Relaxed structures from a DFT study of a free-standing (10-10) film of 13 cation layers cut from α (corundum, R-3c) Al2O3; indexed on a 4.8 × 4.8 × 13.0 Å cell, bare

They can include metastable forms, forms that only their symmetry keeps from distorting, and reference structures, such as a clean host or a free molecule. Many lattices were held, and may come from another functional. Learned potentials proposed many of the starting structures, and made any amorphous part.

A film (52 Al and 78 O atoms), relaxed in r2SCAN+rVV10:
130
Lattice="4.7496 0 0 0 12.9631 0 0 0 32" pbc="T T F"
O 2.848 2.749 6.984
O 1.904 9.23 6.986
O 1.438 5.808 7.506
O 3.316 12.289 7.506
Al 2.493 1.12 7.604
Al 2.261 7.601 7.605
Al 2.343 4.219 7.782
Al 2.41 10.7 7.782
O 0.749 1.07 7.95
O 4.005 7.552 7.95
O 3.478 5.044 8.897
Al 0.139 6.166 8.871
O 1.276 11.525 8.897
Al 4.614 12.647 8.871
O 3.339 1.215 9.191
O 1.539 3.389 9.21
O 1.415 7.697 9.192
O 3.217 9.871 9.21
Al 0.114 2.276 9.263
Al 4.641 8.758 9.262
O 0.827 1.106 10.468
Al 2.466 4.581 10.455
O 0.828 5.48 10.541
O 3.928 7.587 10.467
Al 2.289 11.063 10.455
O 3.927 11.962 10.541
Al 2.435 1.932 10.616
O 3.868 3.2 10.558
Al 2.32 8.414 10.616
O 0.887 9.681 10.558
Al 0.008 0.236 11.842
O 1.695 3.264 11.773
Al 4.747 6.718 11.841
O 3.061 9.745 11.773
Al 0.05 4.087 11.882
O 3.342 5.402 11.853
Al 4.706 10.569 11.881
O 1.413 11.884 11.852
O 3.129 1.077 12.041
O 1.627 7.559 12.041
O 0.749 5.391 13.123
O 4.007 11.872 13.123
Al 2.39 6.24 13.247
Al 2.365 12.722 13.246
O 0.929 1.074 13.255
Al 2.394 2.406 13.283
O 3.827 7.556 13.255
Al 2.362 8.887 13.283
O 4.044 3.245 13.37
O 0.712 9.727 13.369
O 3.108 1.08 14.527
O 1.648 7.561 14.527
Al 0.01 1.912 14.627
O 1.466 3.242 14.632
Al 0.012 4.559 14.623
Al 4.746 8.394 14.626
O 3.291 9.723 14.632
Al 4.745 11.04 14.623
O 3.113 5.4 14.733
O 1.644 11.881 14.733
O 4.029 3.241 15.887
O 0.728 9.723 15.887
Al 2.373 0.237 15.996
Al 2.384 4.079 16.003
O 0.93 5.399 16
Al 2.384 6.719 15.996
Al 2.372 10.561 16.003
O 3.827 11.881 15.999
O 0.728 1.076 16.112
O 4.029 7.558 16.112
O 3.114 5.399 17.266
O 1.644 11.881 17.266
O 3.291 1.076 17.367
Al 4.747 2.405 17.372
Al 0.012 6.24 17.377
O 1.466 7.557 17.367
Al 0.01 8.887 17.372
Al 4.745 12.722 17.377
O 1.649 3.237 17.472
O 3.108 9.719 17.471
O 0.713 1.072 18.63
O 4.045 7.554 18.629
Al 2.363 1.912 18.716
O 3.828 3.243 18.744
Al 2.394 8.393 18.716
O 0.929 9.725 18.744
Al 2.393 4.559 18.753
Al 2.366 11.041 18.752
O 0.751 5.409 18.876
O 4.007 11.89 18.876
O 1.629 3.241 19.958
O 3.13 9.723 19.958
Al 4.707 0.231 20.118
O 3.344 5.397 20.147
Al 0.052 6.712 20.118
O 1.415 11.879 20.147
O 3.063 1.054 20.227
Al 0 4.082 20.158
O 1.696 7.536 20.227
Al 0.009 10.563 20.158
O 0.889 1.119 21.441
Al 2.323 2.386 21.384
O 3.87 7.601 21.441
Al 2.437 8.868 21.384
O 3.931 3.213 21.531
O 0.83 5.32 21.458
Al 2.468 6.219 21.544
O 0.828 9.694 21.531
O 3.929 11.802 21.458
Al 2.291 12.701 21.544
Al 4.644 2.043 22.737
Al 0.116 8.524 22.737
O 3.219 0.931 22.789
O 1.418 3.104 22.808
O 1.541 7.412 22.789
O 3.342 9.586 22.807
Al 0.142 4.635 23.129
O 3.481 5.757 23.102
Al 4.618 11.117 23.128
O 1.279 12.239 23.102
O 4.008 3.25 24.049
O 0.752 9.731 24.049
Al 2.414 0.101 24.217
Al 2.347 6.582 24.217
Al 2.265 3.199 24.395
Al 2.496 9.681 24.394
O 1.441 4.993 24.493
O 3.319 11.475 24.493
O 1.91 1.571 25.016
O 2.854 8.052 25.014

A film (52 Al and 78 O atoms), relaxed in r2SCAN+rVV10:
130
Lattice="4.7496 0 0 0 12.9631 0 0 0 32" pbc="T T F"
O 2.851 2.744 7.021
O 1.903 9.225 7.024
O 1.438 5.804 7.543
O 3.316 12.283 7.543
Al 2.493 1.115 7.639
Al 2.261 7.597 7.644
Al 2.344 4.215 7.818
Al 2.41 10.695 7.821
O 0.75 1.064 7.984
O 4.005 7.548 7.99
O 3.477 5.041 8.934
Al 0.14 6.161 8.909
O 1.276 11.521 8.936
Al 4.615 12.643 8.908
O 3.339 1.21 9.226
O 1.539 3.383 9.245
O 1.415 7.692 9.232
Al 0.113 2.272 9.296
Al 4.64 8.753 9.303
O 3.214 9.864 9.25
O 0.826 1.101 10.501
Al 2.466 4.579 10.492
O 3.928 7.585 10.509
Al 2.288 11.059 10.493
Al 2.434 1.929 10.648
O 3.868 3.196 10.591
O 0.827 5.476 10.578
O 0.886 9.677 10.599
O 3.926 11.957 10.578
Al 2.319 8.411 10.656
O 1.694 3.261 11.805
O 3.059 9.743 11.814
Al 0.006 0.232 11.875
Al 0.05 4.086 11.913
O 3.341 5.401 11.888
Al 4.746 6.716 11.882
Al 4.704 10.565 11.921
O 1.412 11.879 11.889
O 3.128 1.073 12.073
O 1.626 7.557 12.082
O 0.748 5.39 13.157
O 4.005 11.868 13.16
O 0.929 1.07 13.285
Al 2.394 2.403 13.312
Al 2.389 6.24 13.284
O 3.826 7.555 13.297
Al 2.361 8.885 13.325
Al 2.364 12.718 13.28
O 4.044 3.242 13.397
O 0.709 9.724 13.412
O 3.108 1.075 14.556
O 1.646 7.562 14.571
Al 0.009 1.911 14.65
O 1.465 3.241 14.657
Al 0.011 4.56 14.655
Al 4.744 8.391 14.672
O 3.288 9.718 14.677
Al 4.744 11.035 14.66
O 3.112 5.4 14.763
O 1.643 11.876 14.769
O 4.029 3.239 15.906
O 0.724 9.719 15.935
Al 2.372 0.229 16.022
Al 2.386 4.085 16.019
O 0.927 5.404 16.033
Al 2.379 6.724 16.044
Al 2.37 10.554 16.049
O 3.825 11.873 16.033
O 0.729 1.07 16.136
O 4.025 7.562 16.162
O 3.113 5.403 17.282
O 1.644 11.873 17.302
O 3.296 1.067 17.384
Al 0 2.4 17.383
Al 0.011 6.244 17.425
O 1.463 7.561 17.425
Al 0.002 8.88 17.423
Al 4.745 12.711 17.402
O 1.649 3.234 17.481
O 3.102 9.719 17.534
O 0.719 1.07 18.651
Al 2.369 1.919 18.716
O 3.83 3.245 18.737
O 4.032 7.564 18.693
Al 2.389 4.562 18.754
Al 2.383 8.397 18.804
O 0.92 9.714 18.802
Al 2.369 11.026 18.794
O 0.754 5.412 18.898
O 4.014 11.872 18.905
O 1.636 3.235 19.964
Al 4.731 0.216 20.123
Al 0.007 4.108 20.128
O 3.329 5.415 20.112
O 3.096 9.713 20.062
O 3.075 1.044 20.211
Al 0.006 6.752 20.216
Al 0 10.523 20.201
O 1.426 11.877 20.164
O 1.653 7.56 20.307
Al 2.366 2.397 21.378
O 0.797 5.359 21.444
O 0.922 1.06 21.504
O 3.982 3.187 21.47
Al 2.435 6.207 21.495
O 3.961 11.845 21.465
Al 2.343 12.726 21.491
O 3.817 7.6 21.58
Al 2.354 8.84 21.554
O 0.781 9.787 21.682
O 3.215 1.022 22.714
Al 4.683 2.087 22.706
O 1.445 3.143 22.76
O 3.329 5.444 22.87
O 1.553 7.443 22.923
O 3.285 9.684 22.934
Al 4.679 10.99 22.967
Al 0.155 4.632 23.083
O 1.476 12.06 23.144
Al 4.685 8.289 23.301
O 4.05 3.23 24.035
Al 2.265 10.574 24.037
Al 2.516 6.425 24.106
Al 2.533 0.303 24.188
O 0.732 9.806 24.203
Al 2.292 3.291 24.348
O 1.46 4.973 24.507
O 3.511 11.785 24.479
O 3.809 7.45 24.581
O 1.888 1.675 24.979

A film (52 Al and 78 O atoms), relaxed in r2SCAN+rVV10:
130
Lattice="4.7496 0 0 0 12.9631 0 0 0 31.5" pbc="T T F"
O 2.85 2.744 7.018
O 1.9 9.226 7.019
O 1.437 5.802 7.538
O 3.315 12.284 7.538
Al 2.492 1.115 7.636
Al 2.26 7.596 7.636
Al 2.344 4.214 7.815
Al 2.407 10.696 7.815
O 0.748 1.066 7.98
O 4.004 7.548 7.979
O 3.477 5.041 8.93
Al 0.139 6.162 8.903
O 1.275 11.523 8.93
Al 4.613 12.643 8.903
O 3.338 1.21 9.224
O 1.54 3.382 9.243
O 1.414 7.691 9.224
O 3.213 9.864 9.243
Al 0.113 2.272 9.294
Al 4.64 8.754 9.293
O 0.825 1.102 10.499
Al 2.466 4.578 10.487
O 3.928 7.584 10.499
Al 2.287 11.06 10.487
Al 2.434 1.93 10.646
O 3.868 3.196 10.589
O 0.827 5.476 10.572
Al 2.32 8.411 10.645
O 0.885 9.678 10.589
O 3.926 11.957 10.572
O 1.695 3.262 11.804
O 3.058 9.743 11.803
Al 0.006 0.233 11.872
Al 0.05 4.085 11.91
O 3.342 5.4 11.882
Al 4.747 6.715 11.872
Al 4.703 10.567 11.91
O 1.412 11.881 11.883
O 3.128 1.075 12.071
O 1.626 7.556 12.071
O 0.749 5.389 13.151
O 4.004 11.871 13.152
O 0.928 1.072 13.284
Al 2.394 2.404 13.312
Al 2.39 6.238 13.275
O 3.825 7.554 13.284
Al 2.359 8.885 13.312
Al 2.363 12.72 13.275
O 4.045 3.243 13.398
O 0.708 9.724 13.398
O 3.108 1.078 14.556
Al 0.012 4.558 14.65
O 1.645 7.56 14.556
Al 4.741 11.039 14.65
Al 0.01 1.911 14.654
O 1.467 3.24 14.66
Al 4.743 8.392 14.654
O 3.286 9.721 14.66
O 3.112 5.398 14.758
O 1.641 11.879 14.758
O 4.032 3.239 15.913
O 0.721 9.721 15.913
Al 2.375 0.237 16.026
Al 2.388 4.081 16.025
O 0.928 5.399 16.025
Al 2.378 6.719 16.026
Al 2.365 10.562 16.025
O 3.825 11.88 16.025
O 0.731 1.077 16.141
O 4.022 7.558 16.141
O 3.112 5.398 17.282
O 1.641 11.88 17.282
O 3.299 1.075 17.397
Al 0.009 2.398 17.393
Al 0.01 6.236 17.407
O 1.455 7.556 17.398
Al 4.745 8.88 17.393
Al 4.744 12.718 17.407
O 1.658 3.238 17.501
O 3.096 9.719 17.502
O 0.733 1.08 18.662
O 4.021 7.561 18.662
Al 2.38 1.924 18.754
O 3.844 3.239 18.76
Al 2.389 4.554 18.761
Al 2.373 8.405 18.754
O 0.909 9.72 18.76
Al 2.364 11.036 18.762
O 0.746 5.4 18.891
O 4.008 11.882 18.891
O 1.673 3.236 20.017
O 3.08 9.717 20.017
Al 0.021 4.067 20.146
O 3.323 5.405 20.119
Al 4.733 10.548 20.147
O 1.43 11.887 20.119
Al 0.014 0.257 20.163
O 3.116 1.074 20.241
Al 4.74 6.739 20.163
O 1.638 7.556 20.241
O 0.78 5.396 21.424
Al 2.403 6.244 21.442
O 3.975 11.878 21.424
Al 2.351 12.726 21.443
O 0.968 1.08 21.54
Al 2.443 2.377 21.477
O 3.786 7.562 21.54
Al 2.311 8.859 21.477
O 4.042 3.258 21.607
O 0.712 9.739 21.608
O 3.22 1.063 22.795
O 1.488 3.216 22.826
O 1.534 7.544 22.795
O 3.266 9.697 22.826
Al 0.099 4.536 22.914
O 3.23 5.426 22.933
Al 4.656 11.018 22.915
O 1.525 11.907 22.934
Al 0.103 1.892 23.15
Al 4.651 8.373 23.15
Al 2.508 4.04 23.967
Al 2.246 10.522 23.968
Al 2.339 0.194 24.069
O 4.063 3.332 24.14
Al 2.415 6.676 24.069
O 0.692 9.814 24.141
O 0.976 1.109 24.482
O 1.336 5.275 24.457
O 3.779 7.591 24.482
O 3.419 11.757 24.457

A film (52 Al and 78 O atoms), relaxed in r2SCAN+rVV10:
130
Lattice="4.7496 0 0 0 12.9631 0 0 0 31.9" pbc="T T F"
O 1.884 9.121 7.005
O 3.809 3.348 7.405
O 1.457 5.823 7.477
O 3.509 11.973 7.503
Al 2.29 7.506 7.638
O 0.729 0.988 7.777
Al 2.531 10.493 7.796
Al 2.262 0.222 7.944
Al 2.513 4.371 7.878
O 4.048 7.567 7.952
Al 4.683 2.506 8.683
O 1.474 11.698 8.838
Al 0.153 6.163 8.9
O 3.283 1.112 9.047
Al 4.677 12.767 9.013
O 1.55 3.353 9.059
O 3.325 5.354 9.114
O 1.442 7.653 9.227
Al 4.68 8.708 9.281
O 3.212 9.774 9.271
O 0.778 1.01 10.297
Al 2.351 1.958 10.425
O 3.814 3.197 10.401
Al 2.432 4.591 10.489
O 0.793 5.438 10.539
O 3.979 7.612 10.519
O 0.919 9.736 10.482
Al 2.341 11.033 10.492
O 3.958 11.914 10.517
Al 2.362 8.401 10.61
O 1.65 3.238 11.672
Al 4.746 0.273 11.778
Al 0.003 4.046 11.764
O 3.071 9.753 11.777
O 1.422 11.882 11.818
O 3.093 1.082 11.917
O 3.326 5.385 11.872
Al 0.003 6.69 11.859
Al 4.728 10.579 11.863
O 1.632 7.564 12.025
O 0.751 5.388 13.083
O 4.011 11.886 13.078
O 0.918 1.082 13.176
Al 2.381 2.4 13.173
Al 2.385 6.237 13.232
Al 2.366 12.733 13.187
O 4.03 3.233 13.282
O 3.827 7.554 13.253
Al 2.366 8.88 13.274
O 0.715 9.727 13.338
O 3.1 1.076 14.443
Al 0 1.918 14.549
O 1.461 3.239 14.548
O 1.646 7.567 14.51
Al 0.009 4.558 14.556
Al 4.745 8.397 14.611
O 3.292 9.727 14.609
Al 4.742 11.047 14.583
O 3.111 5.397 14.696
O 1.641 11.885 14.681
O 4.024 3.236 15.805
Al 2.368 0.238 15.925
Al 2.379 4.081 15.921
O 0.922 5.401 15.949
O 0.724 9.726 15.86
O 3.822 11.882 15.949
O 0.724 1.075 16.039
Al 2.379 6.72 15.977
Al 2.368 10.563 15.974
O 4.024 7.566 16.093
O 3.112 5.404 17.202
O 1.642 11.879 17.218
O 3.292 1.074 17.29
Al 4.746 2.405 17.288
Al 0.009 6.244 17.343
Al 0 8.884 17.349
Al 4.743 12.718 17.316
O 1.646 3.235 17.388
O 1.461 7.563 17.35
O 3.1 9.725 17.456
O 0.716 1.075 18.56
Al 2.366 1.923 18.625
O 3.827 3.249 18.646
O 4.031 7.569 18.616
Al 2.386 4.565 18.667
Al 2.382 8.402 18.726
O 0.918 9.719 18.723
Al 2.366 11.032 18.712
O 0.752 5.414 18.815
O 4.012 11.879 18.82
O 1.633 3.239 19.874
Al 4.729 0.223 20.036
Al 0.003 4.113 20.039
O 3.326 5.417 20.027
O 3.094 9.719 19.982
O 3.072 1.049 20.122
Al 0.004 6.756 20.135
Al 4.747 10.529 20.12
O 1.423 11.883 20.081
O 1.651 7.564 20.227
Al 2.363 2.403 21.289
O 0.919 1.066 21.417
O 3.98 3.19 21.38
O 0.794 5.364 21.359
Al 2.433 6.211 21.409
O 3.959 11.851 21.381
Al 2.341 12.733 21.407
O 3.815 7.605 21.497
Al 2.352 8.845 21.474
O 0.778 9.792 21.601
O 3.213 1.028 22.628
Al 4.681 2.094 22.617
O 1.443 3.149 22.672
O 3.325 5.448 22.784
O 1.551 7.449 22.839
O 3.284 9.69 22.852
Al 4.678 10.997 22.885
Al 0.153 4.639 22.998
O 1.474 12.067 23.062
Al 4.684 8.296 23.216
O 4.049 3.235 23.946
Al 2.514 6.431 24.02
Al 2.263 10.581 23.955
Al 2.532 0.31 24.104
O 0.731 9.813 24.122
Al 2.291 3.297 24.26
O 1.458 4.979 24.422
O 3.509 11.792 24.396
O 3.81 7.453 24.493
O 1.888 1.682 24.895

A film (52 Al and 78 O atoms), relaxed in r2SCAN+rVV10:
130
Lattice="4.7496 0 0 0 12.9631 0 0 0 32.2" pbc="T T F"
O 1.976 9.043 7.002
O 2.6 2.669 7.223
O 1.341 5.777 7.761
Al 2.22 7.503 7.782
O 2.868 12.19 7.828
Al 2.285 1.06 7.896
Al 2.114 10.497 7.906
Al 2.214 4.179 8.046
O 3.95 7.599 8.171
O 0.576 0.81 8.276
O 0.488 10.803 8.545
Al 4.336 12.345 8.936
O 3.378 5.055 9.138
Al 0.029 6.265 9.144
Al 4.639 9.011 9.325
O 3.208 1.166 9.443
O 1.353 7.764 9.363
O 1.441 3.305 9.47
O 2.97 9.884 9.484
Al 0.023 2.134 9.559
O 3.942 7.633 10.649
Al 2.416 4.579 10.687
O 0.798 1.12 10.8
O 3.81 3.182 10.795
O 0.785 5.489 10.77
Al 2.301 8.382 10.774
O 0.893 9.747 10.849
O 3.932 11.927 10.767
Al 2.375 1.943 10.873
Al 2.395 10.939 10.919
O 1.665 3.287 12.034
Al 4.727 6.748 12.046
Al 4.739 0.236 12.102
Al 0.011 4.098 12.103
O 3.316 5.417 12.074
O 3.106 9.718 12.069
O 1.429 11.881 12.129
Al 0.001 10.546 12.194
O 3.107 1.072 12.296
O 1.623 7.572 12.259
O 0.725 5.404 13.356
O 4.008 11.867 13.374
O 0.915 1.07 13.523
Al 2.375 2.419 13.524
Al 2.372 6.23 13.475
O 3.821 7.555 13.501
Al 2.369 8.854 13.54
Al 2.362 12.746 13.521
O 4.025 3.251 13.608
O 0.73 9.719 13.654
O 3.098 1.079 14.782
O 1.641 7.557 14.774
Al 4.746 1.921 14.872
O 1.45 3.249 14.874
Al 0.001 4.571 14.855
Al 4.741 8.384 14.888
O 3.291 9.715 14.894
Al 4.743 11.034 14.897
O 3.099 5.403 14.969
O 1.641 11.877 14.994
O 4.018 3.243 16.122
Al 2.363 0.234 16.25
Al 2.375 4.089 16.232
O 0.917 5.408 16.244
O 0.722 9.719 16.159
Al 2.373 6.722 16.251
Al 2.369 10.553 16.268
O 3.821 11.875 16.256
O 0.72 1.076 16.36
O 4.019 7.562 16.376
O 3.106 5.406 17.495
O 1.639 11.876 17.524
O 3.289 1.072 17.607
Al 4.742 2.407 17.601
Al 0.005 6.244 17.639
O 1.458 7.563 17.638
Al 4.748 8.881 17.643
Al 4.74 12.718 17.626
O 1.642 3.239 17.699
O 3.098 9.721 17.753
O 0.712 1.075 18.874
Al 2.362 1.924 18.937
O 4.027 7.566 18.909
O 3.823 3.251 18.956
Al 2.383 4.567 18.969
Al 2.377 8.398 19.02
O 0.915 9.716 19.021
Al 2.364 11.029 19.014
O 0.748 5.416 19.115
O 4.009 11.876 19.126
O 1.63 3.24 20.183
Al 4.725 0.221 20.345
Al 0.001 4.113 20.347
O 3.323 5.419 20.328
O 3.092 9.716 20.28
O 3.069 1.049 20.431
Al 0.001 6.755 20.433
Al 4.745 10.527 20.421
O 1.421 11.881 20.385
O 1.647 7.563 20.524
Al 2.36 2.401 21.598
O 0.917 1.064 21.725
O 3.977 3.191 21.689
O 0.791 5.364 21.662
Al 2.429 6.211 21.712
O 3.956 11.85 21.685
Al 2.338 12.731 21.712
O 3.812 7.604 21.797
Al 2.349 8.844 21.772
O 0.776 9.79 21.902
O 3.21 1.027 22.935
Al 4.678 2.092 22.926
O 1.439 3.149 22.979
O 3.322 5.448 23.088
O 1.548 7.447 23.14
O 3.281 9.688 23.153
Al 4.675 10.995 23.188
Al 0.15 4.638 23.303
O 1.472 12.064 23.365
Al 4.681 8.294 23.518
O 4.045 3.235 24.255
Al 2.511 6.43 24.324
Al 2.261 10.577 24.257
Al 2.528 0.307 24.408
O 0.728 9.811 24.425
Al 2.287 3.296 24.568
O 1.455 4.979 24.727
O 3.506 11.789 24.698
O 3.806 7.454 24.798
O 1.882 1.68 25.198

A film (52 Al and 78 O atoms), relaxed in r2SCAN+rVV10:
130
Lattice="4.7496 0 0 0 12.9631 0 0 0 31.8" pbc="T T F"
O 2.86 2.643 7.017
O 0.94 9.831 7.419
O 1.239 5.496 7.518
O 3.29 12.307 7.49
Al 2.457 1.027 7.65
Al 2.216 4.015 7.809
O 4.018 7.474 7.794
Al 2.234 10.855 7.893
O 0.699 1.088 7.964
Al 2.485 6.707 7.959
Al 0.065 8.99 8.698
O 3.273 5.22 8.853
Al 4.595 12.648 8.914
Al 0.07 6.289 9.03
O 1.464 7.596 9.064
O 3.197 9.837 9.076
O 1.422 11.837 9.128
O 3.305 1.174 9.238
Al 0.067 2.23 9.293
O 1.535 3.295 9.284
O 3.969 7.493 10.316
Al 2.396 8.44 10.443
O 0.933 9.679 10.417
O 0.768 1.132 10.529
O 3.829 3.258 10.494
Al 2.407 4.554 10.507
O 0.789 5.435 10.533
Al 2.315 11.074 10.503
Al 2.385 1.921 10.621
O 3.953 11.921 10.553
O 3.097 9.72 11.69
O 1.676 3.273 11.789
O 3.325 5.403 11.835
Al 0.001 6.756 11.797
Al 4.743 10.528 11.779
Al 4.744 0.209 11.87
Al 0.019 4.1 11.877
O 1.654 7.566 11.936
O 1.421 11.866 11.885
O 3.116 1.083 12.035
O 0.736 5.408 13.094
O 3.996 11.868 13.097
Al 2.382 6.253 13.207
O 3.83 7.566 13.196
Al 2.366 8.883 13.193
Al 2.362 12.718 13.243
O 0.922 1.072 13.262
Al 2.383 2.399 13.283
O 4.033 3.247 13.349
O 0.717 9.715 13.301
O 3.104 1.084 14.518
O 1.647 7.56 14.466
Al 0.004 1.918 14.616
O 1.458 3.25 14.617
Al 0.007 4.57 14.599
Al 4.747 8.399 14.572
O 3.287 9.718 14.571
Al 4.741 11.037 14.569
O 3.107 5.408 14.697
O 1.638 11.877 14.711
O 0.723 9.715 15.829
O 4.026 3.246 15.865
Al 2.369 10.558 15.947
Al 2.372 0.235 15.982
Al 2.382 4.089 15.979
O 0.924 5.407 15.969
Al 2.376 6.725 15.955
O 3.827 11.878 15.96
O 0.729 1.082 16.095
O 4.022 7.561 16.068
O 3.107 5.403 17.228
O 1.642 11.882 17.22
O 3.295 1.077 17.349
Al 0.004 2.404 17.349
O 1.454 7.558 17.33
Al 4.745 8.877 17.31
Al 4.745 12.723 17.341
Al 0.006 6.238 17.354
O 3.1 9.719 17.429
O 1.651 3.245 17.454
O 0.729 1.085 18.608
O 4.021 7.563 18.603
Al 2.377 1.925 18.712
O 3.834 3.243 18.714
Al 2.379 4.558 18.713
Al 2.372 8.405 18.691
O 0.917 9.721 18.669
Al 2.367 11.042 18.692
O 0.736 5.404 18.843
O 4.012 11.881 18.818
O 3.087 9.716 19.946
O 1.659 3.237 19.971
Al 4.738 10.556 20.019
O 1.443 11.896 20.05
Al 0.019 0.262 20.11
Al 0.005 4.065 20.105
O 3.312 5.411 20.073
Al 4.733 6.744 20.115
O 3.114 1.074 20.2
O 1.638 7.556 20.189
O 3.992 11.871 21.349
Al 2.408 2.368 21.439
O 0.756 5.399 21.38
Al 2.384 6.245 21.397
Al 2.329 8.869 21.426
Al 2.362 12.727 21.415
O 0.95 1.078 21.487
O 3.776 7.572 21.51
O 0.731 9.735 21.462
O 4.013 3.25 21.565
Al 0.03 10.907 22.684
O 3.174 1.026 22.778
O 1.454 3.215 22.778
O 1.514 7.55 22.754
O 3.278 9.732 22.803
Al 0.065 4.528 22.871
O 3.2 5.429 22.889
O 1.561 11.88 22.859
Al 0.045 1.882 23.1
Al 4.621 8.335 23.157
Al 2.468 4.033 23.927
Al 2.379 6.664 24.029
O 0.692 9.798 24.028
Al 2.261 10.535 24.013
Al 2.255 0.184 24.099
O 4.024 3.337 24.093
O 0.887 1.114 24.427
O 1.297 5.273 24.409
O 3.733 7.579 24.474
O 3.141 11.797 24.783
